Crystal record: HfV3S6 (R-3)

HfV3S6 was modelled from HfNb3O6 (R-3; itself a constructed crystal) by replacing O by S, then replacing Nb by V.

Structure relaxed by HSE06 in our DFT code. Also run on that structure: LAK (VASP) and r2SCAN-L (VASP). Relaxed separately: r2SCAN (our DFT code).

Computing times, on virtual CPUs of a shared AMD EPYC server
Method | k-points | One run
HSE06 (our DFT code) | 2×2×2 | 43 s on 2 CPUs
r2SCAN (our DFT code) | 3×3×3 | 54 s on 1 CPU
LAK (VASP) | 3×3×3 | not given
r2SCAN-L (VASP) | 3×3×3 | not given
HSE03 (our DFT code) | 2×2×2 | 46 s on 2 CPUs
One run is the wall time to compute the 20-atom cell from scratch, at fixed geometry with those k-points, plus any analysis of its bands, orbitals and charges, which differs between methods. Semilocal runs correct the energies, forces and stresses of HSE06 (our DFT code) and HSE03 (our DFT code) for a coarse k-mesh, and a single run's time leaves them out.

The formation energy's elemental references include the S8 molecule. r2SCAN-L is an orbital-free form of r2SCAN, which takes the density's Laplacian in place of the kinetic energy density. r2SCAN-L typically makes a semiconductor's gap 0.8 eV too narrow. The HSE06 k-mesh is coarse, which can put its gap about 0.05 eV off.

The crystal is trigonal, R-3 (No. 148, hexagonal axes), with a = 9.058 Å, c = 16.448 Å. Its sites are S 18f (0.2964, 0.4349, 0.0061), 18f (0.0750, 0.2610, 0.1638); V 18f (0.0340, 0.1909, 0.4324); Hf 6c (0, 0, 0.2455). Hf has 6 S at 2.49 to 2.50 Å.

Property | Method and value
Band gap (eV) | HSE06 gives 1.34, r2SCAN gives 0.75, LAK gives 0.82, r2SCAN-L gives 0.63
Formation energy (eV/atom) | HSE06 gives −1.084, r2SCAN gives −1.123
Volume per atom (Å³) | HSE06 gives 19.48, r2SCAN gives 19.48
Harmonic-mean electron mass (m_e) | r2SCAN-L gives 1.573
Harmonic-mean hole mass (m_e) | r2SCAN gives 2.31, r2SCAN-L gives 2.24

PBEsol in our DFT code disagrees on the harmonic-mean electron mass, giving 1.001 m_e. Local-orbital PBEsol in the program CP2K disagrees on the harmonic-mean electron mass, giving 1.016 m_e. The machine-learned potential MACE-MPA-0 has no result, as it relaxes the crystal to another structure.

At 0 K, HSE06 finds no imaginary vibration at the zone centre.